Relaxed structures from a DFT study of one Fe atom on free-standing monolayer 1T-HfSe2 with one Se vacancy in the upper face

They can include metastable forms and reference structures, such as a clean host or a free molecule. Learned potentials proposed many of the starting structures, and made any amorphous part.

A slab (FeHf16Se31), relaxed in r2SCAN+rVV10:
48
Lattice="15.019 0 0 -7.5095 13.0068 0 0 0 17" pbc="T T F"
Se 5.528 11.865 6.73
Se 0.047 2.193 6.921
Se -5.589 11.955 6.921
Se 11.118 2.201 6.954
Se -1.913 5.405 7.039
Se 7.463 8.532 6.953
Se 3.736 8.606 7.029
Se -3.787 8.651 7.039
Se 1.81 11.943 7.029
Se 3.779 2.184 7.094
Se 7.458 2.174 7.142
Se 1.907 5.4 7.085
Se 5.61 5.376 7.142
Se 9.343 5.397 7.101
Se -0.018 8.663 7.06
Se -1.881 11.962 7.085
Hf 13.121 1.07 8.239
Hf 7.485 10.832 8.239
Hf 1.909 1.105 8.478
Hf 3.756 10.842 8.459
Hf 9.406 1.08 8.619
Hf -0.029 4.332 8.573
Hf 11.241 4.32 8.62
Hf -1.9 7.577 8.598
Hf 1.864 7.593 8.618
Hf 5.636 7.61 8.618
Hf 9.36 7.578 8.62
Hf -3.774 10.819 8.573
Hf -0.004 10.828 8.618
Hf 5.644 1.062 8.714
Hf 7.488 4.326 8.726
Hf 3.74 4.36 8.714
Se 13.169 3.084 10.037
Se 9.253 9.867 10.037
Se -0.029 6.474 10.147
Se -1.919 9.748 10.148
Se 1.92 9.782 10.129
Se 5.682 9.879 10.086
Fe 6.363 12.347 10.14
Se 3.885 12.992 10.086
Se 1.794 3.148 10.151
Se 9.417 3.22 10.216
Se 3.733 6.537 10.214
Se 7.495 6.549 10.215
Se 11.25 6.498 10.168
Se -3.888 12.99 10.151
Se 0.016 12.975 10.215
Se 5.612 3.242 10.27

A slab (FeHf16Se31), relaxed in r2SCAN+rVV10:
48
Lattice="15.019 0 0 -7.5095 13.0068 0 0 0 17" pbc="T T F"
Se 0.006 2.184 6.833
Se -5.586 11.871 6.831
Se 5.586 11.865 6.82
Se 3.855 2.193 6.923
Se 11.147 2.2 6.904
Se 7.507 8.503 6.902
Se -1.916 5.39 6.99
Se 1.917 5.389 6.994
Se -3.771 8.603 6.989
Se 0 8.638 6.989
Se 3.769 8.6 6.988
Se -1.856 11.924 6.993
Se 1.851 11.923 6.989
Se 7.505 2.157 7.079
Se 5.649 5.371 7.079
Se 9.364 5.373 7.075
Hf 13.082 1.087 8.238
Hf 7.511 10.736 8.234
Hf 1.927 1.08 8.275
Hf -0.001 4.31 8.481
Hf -1.878 7.555 8.549
Hf -3.75 10.802 8.48
Hf 3.748 10.802 8.471
Hf 5.632 1.047 8.599
Hf 9.384 1.047 8.593
Hf 3.751 4.305 8.599
Hf 11.264 4.306 8.591
Hf 1.876 7.554 8.552
Hf 5.627 7.554 8.592
Hf 9.39 7.552 8.59
Hf -0.001 10.805 8.552
Hf 7.507 4.301 8.687
Se 1.807 3.093 10.029
Se 13.206 3.084 10.015
Se 9.302 9.846 10.013
Se 5.714 9.852 10.012
Se -3.9 12.976 10.029
Se 3.907 12.98 10.014
Se -0.002 6.435 10.083
Se -1.91 9.739 10.082
Se 1.911 9.742 10.08
Fe 7.463 12.941 10.07
Se 5.598 3.2 10.18
Se 9.421 3.198 10.174
Se -3.742 6.479 10.152
Se 3.74 6.482 10.156
Se 7.509 6.511 10.173
Se 0.002 12.955 10.157

A slab (FeHf16Se31), relaxed in r2SCAN+rVV10:
48
Lattice="15.019 0 0 -7.5095 13.0068 0 0 0 17" pbc="T T F"
Fe 13.072 3.321 6.672
Se 11.006 2.158 6.847
Se 0.028 2.06 7.044
Se 3.91 2.252 6.975
Se -1.872 5.619 7.01
Se 7.509 8.481 6.983
Se 7.49 2.176 7.142
Se 1.875 5.426 7.093
Se 5.64 5.408 7.135
Se 9.378 5.406 7.105
Se -3.755 8.676 7.148
Se -0.015 8.701 7.128
Se 3.764 8.675 7.132
Se -1.869 11.935 7.139
Se 1.869 11.918 7.139
Se -5.701 11.954 7.188
Se 5.711 11.994 7.233
Hf 2.171 1.242 8.421
Hf 7.518 10.489 8.434
Hf 12.844 1.312 8.458
Hf -0.088 4.295 8.592
Hf 11.307 4.314 8.615
Hf 1.845 7.583 8.645
Hf 5.731 1.075 8.736
Hf 9.351 1.096 8.733
Hf 7.523 4.324 8.738
Hf 3.751 4.415 8.693
Hf 5.582 7.52 8.712
Hf 9.467 7.478 8.719
Hf -3.738 10.831 8.674
Hf 0.018 10.85 8.694
Hf 3.738 10.837 8.678
Hf -1.864 7.623 8.751
Se 1.835 3.166 10.125
Se 11.307 0.044 10.184
Se 3.672 0.061 10.173
Se 9.413 3.27 10.232
Se -0.001 6.465 10.207
Se 7.514 6.503 10.25
Se 5.701 9.779 10.176
Se 9.321 9.778 10.179
Se 7.519 0 10.328
Se 13.167 3.196 10.27
Se 5.611 3.262 10.253
Se -3.728 6.463 10.284
Se 3.722 6.503 10.289
Se -1.901 9.783 10.274
Se 1.892 9.753 10.251

A slab (FeHf16Se31), relaxed in r2SCAN+rVV10:
48
Lattice="15.019 0 0 -7.5095 13.0068 0 0 0 17" pbc="T T F"
Se 3.913 2.277 6.827
Se 11.102 2.277 6.828
Se -5.61 11.856 6.839
Se 5.606 11.856 6.839
Se -0.002 2.205 7.005
Se 7.508 2.221 6.984
Se -1.871 5.428 7.012
Se 1.866 5.429 7.012
Se 5.66 5.469 7.031
Se 9.355 5.469 7.031
Se -3.766 8.634 6.996
Se -0.002 8.649 6.986
Se 3.762 8.634 6.996
Se 7.508 8.646 6.986
Se -1.858 11.937 6.953
Se 1.854 11.937 6.954
Hf 2.095 1.043 8.173
Hf 12.92 1.043 8.173
Hf 7.507 10.797 8.377
Hf 5.68 1.102 8.53
Hf 9.335 1.102 8.53
Hf 3.767 4.358 8.517
Hf 11.248 4.358 8.518
Hf -3.713 10.814 8.49
Hf -0.002 10.837 8.503
Hf 3.709 10.814 8.49
Hf -0.002 4.344 8.599
Hf 7.507 4.371 8.625
Hf -1.866 7.578 8.568
Hf 1.861 7.578 8.568
Hf 5.608 7.594 8.62
Hf 9.406 7.594 8.62
Fe -0.002 1.686 9.702
Se 3.677 0.028 9.988
Se 11.338 0.028 9.989
Se -5.682 9.886 10.048
Se 5.678 9.886 10.048
Se 7.507 0 10.107
Se 1.932 3.159 10.068
Se 5.614 3.248 10.106
Se 9.401 3.249 10.107
Se 13.083 3.159 10.068
Se -3.744 6.506 10.149
Se 3.74 6.506 10.149
Se -1.888 9.792 10.084
Se 1.883 9.792 10.084
Se -0.002 6.512 10.158
Se 7.508 6.533 10.173

A slab (FeHf16Se31), relaxed in r2SCAN+rVV10:
48
Lattice="15.019 0 0 -7.5095 13.0068 0 0 0 17" pbc="T T F"
Se 3.866 2.235 6.831
Se 11.149 2.234 6.831
Se -0.002 2.318 6.835
Se 7.508 8.541 6.831
Se -5.505 11.85 6.836
Se 5.501 11.85 6.836
Fe -0.002 0.002 6.963
Se 7.508 2.186 7.004
Se -1.886 5.442 7
Se 1.882 5.442 7
Se 5.645 5.412 7.004
Se 9.37 5.412 7.004
Se -3.742 8.657 7
Se -0.002 8.673 6.988
Se 3.738 8.657 7
Se -1.858 11.919 7
Se 1.854 11.919 7
Hf 2.074 1.2 8.277
Hf 12.941 1.2 8.277
Hf 7.508 10.61 8.277
Hf 5.681 1.074 8.561
Hf 9.334 1.074 8.561
Hf 7.507 4.336 8.621
Hf -0.002 4.384 8.557
Hf 3.769 4.386 8.561
Hf 11.247 4.386 8.561
Hf 5.594 7.549 8.561
Hf 9.419 7.549 8.561
Hf -1.876 7.591 8.558
Hf 1.87 7.592 8.559
Hf -3.717 10.817 8.558
Hf -0.002 10.835 8.559
Hf 3.713 10.817 8.558
Se 3.659 0.036 10.019
Se 11.357 0.036 10.019
Se 1.859 3.154 10.018
Se 13.157 3.154 10.018
Se 5.708 9.82 10.019
Se 9.307 9.82 10.018
Se 5.613 3.244 10.114
Se 9.402 3.244 10.114
Se -0.002 6.486 10.133
Se 7.508 6.524 10.114
Se -1.896 9.765 10.133
Se 1.891 9.766 10.134
Se 7.508 0.003 10.169
Se 3.755 6.504 10.169
Se 11.261 6.504 10.169

A slab (FeHf16Se31), relaxed in r2SCAN+rVV10:
48
Lattice="15.019 0 0 -7.5095 13.0068 0 0 0 17" pbc="T T F"
Se 0.001 2.22 6.824
Se -5.592 11.899 6.83
Se 5.588 11.896 6.825
Se 3.862 2.232 6.912
Se 11.147 2.236 6.903
Se 7.507 8.547 6.913
Se -1.919 5.425 6.988
Se 1.916 5.425 6.989
Se -3.774 8.637 6.99
Se 3.77 8.635 6.989
Se -0.002 8.672 6.986
Se -1.857 11.957 6.99
Se 1.852 11.956 6.988
Se 7.506 2.193 7.077
Se 5.65 5.409 7.078
Se 9.363 5.41 7.077
Hf 13.08 1.119 8.236
Hf 1.931 1.116 8.252
Hf 7.509 10.777 8.255
Hf -0.001 4.343 8.474
Hf -1.879 7.588 8.548
Hf 1.874 7.588 8.549
Hf -3.75 10.835 8.479
Hf -0.001 10.839 8.548
Hf 3.747 10.836 8.475
Hf 5.632 1.08 8.594
Hf 9.383 1.081 8.591
Hf 3.751 4.34 8.595
Hf 11.264 4.34 8.591
Hf 5.626 7.588 8.595
Hf 9.388 7.587 8.595
Hf 7.508 4.335 8.688
Se 3.606 0.008 10.019
Se 11.414 0.009 10.013
Se 1.805 3.122 10.019
Se 13.208 3.118 10.013
Se 5.708 9.882 10.02
Se 9.306 9.881 10.02
Fe 14.998 0.018 10.069
Se -0.002 6.467 10.079
Se -1.91 9.774 10.08
Se 1.908 9.775 10.079
Se 5.596 3.233 10.176
Se 9.42 3.233 10.173
Se -3.74 6.512 10.153
Se 3.736 6.514 10.155
Se 7.508 6.544 10.176
Se -0.001 12.99 10.153
